Relaxed structures from a DFT study of CH3NCH adsorbed on Al/Rh-terminated RhAl(110)

They can include metastable forms and reference structures, such as a clean host or a free molecule. Learned potentials proposed many of the starting structures, and made any amorphous part.

A slab (Al32C2H4NRh32), relaxed in rev-vdW-DF2 with the first 32 atoms held:
71
Lattice="10.3569 0 0 -3.4523 9.7646 0 0 0 22.5" pbc="T T F"
Rh 0.863 1.221 6
Al 3.452 1.221 6
Rh 6.042 1.221 6
Al 8.631 1.221 6
Al 0 3.662 6
Rh 2.589 3.662 6
Al 5.178 3.662 6
Rh 7.768 3.662 6
Rh -0.863 6.103 6
Al 1.726 6.103 6
Rh 4.315 6.103 6
Al 6.905 6.103 6
Al -1.726 8.544 6
Rh 0.863 8.544 6
Al 3.452 8.544 6
Rh 6.042 8.544 6
Al 0 0 8.114
Rh 2.589 0 8.114
Al 5.178 0 8.114
Rh 7.768 0 8.114
Rh -0.863 2.441 8.114
Al 1.726 2.441 8.114
Rh 4.315 2.441 8.114
Al 6.905 2.441 8.114
Al -1.726 4.882 8.114
Rh 0.863 4.882 8.114
Al 3.452 4.882 8.114
Rh 6.042 4.882 8.114
Rh -2.589 7.324 8.114
Al 0 7.324 8.114
Rh 2.589 7.324 8.114
Al 5.179 7.324 8.114
Rh 0.853 1.221 10.186
Al 3.441 1.223 10.242
Rh 6.052 1.227 10.175
Al 8.642 1.237 10.219
Rh 2.574 3.668 10.174
Al 5.175 3.658 10.225
Rh 7.777 3.659 10.178
Rh -0.853 6.099 10.187
Rh 4.308 6.125 10.224
Al 6.912 6.099 10.245
Al -1.735 8.542 10.238
Rh 0.875 8.528 10.213
Rh 6.02 8.546 10.21
Al -0.001 3.665 10.254
Al 1.728 6.113 10.269
Al 3.454 8.545 10.259
Rh 2.542 0.001 12.248
Rh 9.47 2.425 12.249
Rh 4.289 2.458 12.241
Rh 6.042 4.835 12.228
Rh -2.57 7.323 12.243
Rh 7.676 0.019 12.322
Rh 0.872 4.896 12.268
Al 3.444 4.867 12.349
Al 5.072 0.081 12.388
Al 1.704 2.43 12.424
Al 8.62 4.88 12.417
Rh 2.568 7.451 12.371
Al 6.876 2.43 12.467
Al 5.294 7.229 12.542
Al -0.007 7.333 12.465
Al 6.847 9.736 12.453
C 3.639 8.738 13.964
N 4.108 7.473 14.086
H 3.076 9.117 14.837
H 4.074 5.644 15.125
C 3.923 6.714 15.328
H 2.913 6.873 15.734
H 4.678 7.035 16.063

A slab (Al32C2H4NRh32), relaxed in rev-vdW-DF2 with the first 32 atoms held:
71
Lattice="10.3569 0 0 -3.4523 9.7646 0 0 0 22.5" pbc="T T F"
Rh 0.863 1.221 6
Al 3.452 1.221 6
Rh 6.042 1.221 6
Al 8.631 1.221 6
Al 0 3.662 6
Rh 2.589 3.662 6
Al 5.178 3.662 6
Rh 7.768 3.662 6
Rh -0.863 6.103 6
Al 1.726 6.103 6
Rh 4.315 6.103 6
Al 6.905 6.103 6
Al -1.726 8.544 6
Rh 0.863 8.544 6
Al 3.452 8.544 6
Rh 6.042 8.544 6
Al 0 0 8.114
Rh 2.589 0 8.114
Al 5.178 0 8.114
Rh 7.768 0 8.114
Rh -0.863 2.441 8.114
Al 1.726 2.441 8.114
Rh 4.315 2.441 8.114
Al 6.905 2.441 8.114
Al -1.726 4.882 8.114
Rh 0.863 4.882 8.114
Al 3.452 4.882 8.114
Rh 6.042 4.882 8.114
Rh -2.589 7.324 8.114
Al 0 7.324 8.114
Rh 2.589 7.324 8.114
Al 5.179 7.324 8.114
Rh 0.851 1.244 10.219
Al 3.453 1.219 10.244
Rh 6.045 1.219 10.183
Al 8.622 1.213 10.247
Rh 7.784 3.642 10.187
Rh 2.581 3.652 10.209
Al 5.182 3.669 10.234
Rh -0.871 6.107 10.184
Al 1.729 6.106 10.247
Rh 4.311 6.107 10.183
Al 6.901 6.102 10.245
Al -1.726 8.547 10.233
Rh 0.873 8.537 10.178
Al 3.452 8.543 10.248
Rh 6.039 8.547 10.184
Al 0.002 3.665 10.262
Rh 4.34 2.453 12.237
Rh 0.851 4.913 12.236
Rh 6.031 4.89 12.243
Rh -0.859 9.745 12.222
Rh -2.596 7.34 12.25
Rh 2.591 7.331 12.261
Rh 4.311 9.762 12.255
Al -0.001 0.015 12.385
Al 5.172 0.001 12.422
Al 6.897 2.457 12.439
Rh 9.441 2.52 12.361
Al 3.456 4.895 12.421
Al 8.589 4.924 12.417
Al 0.001 7.333 12.441
Al 5.176 7.321 12.443
Al 1.808 2.414 12.589
C -0.169 2.448 14.237
N 1.12 2.458 14.427
H -0.809 2.451 15.141
C 1.759 2.449 15.734
H 2.36 1.532 15.837
H 2.44 3.31 15.815
H 1.008 2.493 16.537

A slab (Al32C2H4NRh32), relaxed in rev-vdW-DF2 with the first 32 atoms held:
71
Lattice="10.3569 0 0 -3.4523 9.7646 0 0 0 22.5" pbc="T T F"
Rh 0.863 1.221 6
Al 3.452 1.221 6
Rh 6.042 1.221 6
Al 8.631 1.221 6
Al 0 3.662 6
Rh 2.589 3.662 6
Al 5.178 3.662 6
Rh 7.768 3.662 6
Rh -0.863 6.103 6
Al 1.726 6.103 6
Rh 4.315 6.103 6
Al 6.905 6.103 6
Al -1.726 8.544 6
Rh 0.863 8.544 6
Al 3.452 8.544 6
Rh 6.042 8.544 6
Al 0 0 8.114
Rh 2.589 0 8.114
Al 5.178 0 8.114
Rh 7.768 0 8.114
Rh -0.863 2.441 8.114
Al 1.726 2.441 8.114
Rh 4.315 2.441 8.114
Al 6.905 2.441 8.114
Al -1.726 4.882 8.114
Rh 0.863 4.882 8.114
Al 3.452 4.882 8.114
Rh 6.042 4.882 8.114
Rh -2.589 7.324 8.114
Al 0 7.324 8.114
Rh 2.589 7.324 8.114
Al 5.179 7.324 8.114
Rh 0.892 1.211 10.193
Rh 6.039 1.222 10.188
Al 8.629 1.222 10.243
Al 0 3.662 10.241
Rh 2.591 3.66 10.189
Rh 7.761 3.664 10.186
Rh -0.889 6.116 10.195
Al 1.728 6.102 10.243
Rh 4.32 6.097 10.186
Al 3.452 8.543 10.241
Rh 6.063 8.523 10.195
Rh 0.844 8.568 10.193
Al 3.463 1.236 10.254
Al 5.176 3.658 10.256
Al 6.895 6.09 10.267
Al -1.728 8.541 10.263
Rh -0.867 2.457 12.244
Rh 0.859 4.871 12.246
Rh 2.606 7.325 12.244
Rh 4.306 9.757 12.246
Rh 4.305 2.426 12.268
Rh 6.036 4.874 12.269
Al 10.296 0.057 12.367
Al 6.905 2.428 12.437
Al 3.44 4.879 12.437
Al 8.628 4.884 12.428
Al 0.074 7.285 12.367
Al 5.181 7.322 12.428
Rh -2.564 7.359 12.366
Rh -0.915 9.692 12.394
Al 1.724 2.432 12.455
Al 1.718 9.759 12.456
N -2.113 7.988 14.349
C -1.37 9.046 14.27
H -1.039 9.516 15.216
H -2.173 6.342 15.645
C -2.536 7.38 15.603
H 6.722 7.351 15.64
H -2.147 7.948 16.463

A slab (Al32C2H4NRh32), relaxed in rev-vdW-DF2 with the first 32 atoms held:
71
Lattice="10.3569 0 0 -3.4523 9.7646 0 0 0 22.5" pbc="T T F"
Rh 0.863 1.221 6
Al 3.452 1.221 6
Rh 6.042 1.221 6
Al 8.631 1.221 6
Al 0 3.662 6
Rh 2.589 3.662 6
Al 5.178 3.662 6
Rh 7.768 3.662 6
Rh -0.863 6.103 6
Al 1.726 6.103 6
Rh 4.315 6.103 6
Al 6.905 6.103 6
Al -1.726 8.544 6
Rh 0.863 8.544 6
Al 3.452 8.544 6
Rh 6.042 8.544 6
Al 0 0 8.114
Rh 2.589 0 8.114
Al 5.178 0 8.114
Rh 7.768 0 8.114
Rh -0.863 2.441 8.114
Al 1.726 2.441 8.114
Rh 4.315 2.441 8.114
Al 6.905 2.441 8.114
Al -1.726 4.882 8.114
Rh 0.863 4.882 8.114
Al 3.452 4.882 8.114
Rh 6.042 4.882 8.114
Rh -2.589 7.324 8.114
Al 0 7.324 8.114
Rh 2.589 7.324 8.114
Al 5.179 7.324 8.114
Rh 0.87 1.219 10.172
Al 3.464 1.221 10.233
Rh 6.046 1.217 10.184
Al 8.626 1.21 10.232
Al -0.001 3.662 10.242
Rh 2.577 3.675 10.204
Al 5.186 3.656 10.239
Rh 7.78 3.663 10.199
Rh 4.324 6.093 10.178
Al 6.908 6.105 10.232
Al -1.726 8.541 10.23
Rh 0.865 8.527 10.207
Al 3.456 8.543 10.242
Rh 6.03 8.552 10.17
Rh -0.844 6.087 10.264
Al 1.724 6.101 10.262
Rh 2.596 0.012 12.231
Rh 4.341 2.431 12.246
Rh 9.51 2.389 12.21
Rh 6.06 4.874 12.246
Rh 2.653 7.303 12.232
Rh 7.731 7.351 12.213
Rh 0.996 4.759 12.348
Rh 4.316 9.761 12.257
Al 5.192 0 12.435
Al 1.775 2.379 12.415
Al 6.915 2.433 12.441
Al 3.527 4.86 12.436
Al 5.192 7.325 12.44
Al 6.903 9.753 12.428
Al 8.589 4.904 12.495
Al -0.024 7.418 12.486
N -0.481 5.032 14.001
C 0.321 6.13 13.98
H 1.003 6.225 14.839
H -0.806 3.135 14.873
C -0.448 4.133 15.166
H 0.573 4.053 15.57
H -1.122 4.537 15.939

A slab (Al32C2H4NRh32), relaxed in rev-vdW-DF2 with the first 32 atoms held:
71
Lattice="10.3569 0 0 -3.4523 9.7646 0 0 0 22.5" pbc="T T F"
Rh 0.863 1.221 6
Al 3.452 1.221 6
Rh 6.042 1.221 6
Al 8.631 1.221 6
Al 0 3.662 6
Rh 2.589 3.662 6
Al 5.178 3.662 6
Rh 7.768 3.662 6
Rh -0.863 6.103 6
Al 1.726 6.103 6
Rh 4.315 6.103 6
Al 6.905 6.103 6
Al -1.726 8.544 6
Rh 0.863 8.544 6
Al 3.452 8.544 6
Rh 6.042 8.544 6
Al 0 0 8.114
Rh 2.589 0 8.114
Al 5.178 0 8.114
Rh 7.768 0 8.114
Rh -0.863 2.441 8.114
Al 1.726 2.441 8.114
Rh 4.315 2.441 8.114
Al 6.905 2.441 8.114
Al -1.726 4.882 8.114
Rh 0.863 4.882 8.114
Al 3.452 4.882 8.114
Rh 6.042 4.882 8.114
Rh -2.589 7.324 8.114
Al 0 7.324 8.114
Rh 2.589 7.324 8.114
Al 5.179 7.324 8.114
Rh 0.885 1.201 10.195
Rh 6.023 1.245 10.193
Al 8.631 1.22 10.241
Al -0.002 3.664 10.243
Rh 2.618 3.652 10.192
Rh 7.765 3.663 10.189
Rh -0.87 6.106 10.186
Al 1.725 6.103 10.241
Rh 4.317 6.101 10.188
Al 3.454 8.543 10.243
Rh 6.046 8.539 10.185
Rh 0.836 8.558 10.196
Al 3.45 1.217 10.262
Al 5.189 3.677 10.254
Al 6.902 6.099 10.256
Al -1.735 8.531 10.267
Rh 7.784 0.001 12.244
Rh 9.485 2.433 12.246
Rh 0.859 4.898 12.244
Rh 2.586 7.311 12.246
Rh 6.031 4.867 12.268
Rh 7.762 7.315 12.269
Rh 2.618 0.034 12.367
Rh 4.265 2.368 12.394
Al 1.666 2.498 12.366
Al 8.632 4.869 12.437
Al -0.002 7.325 12.43
Al 5.166 7.32 12.437
Al 1.8 9.726 12.368
Al -3.449 9.763 12.426
Al 6.897 2.436 12.457
Al 3.45 4.872 12.454
N 3.039 0.684 14.349
C 3.788 1.738 14.27
H 4.111 2.213 15.216
H 1.497 0.083 15.634
C 2.597 0.091 15.603
H -0.512 8.811 15.652
H 2.992 0.656 16.463
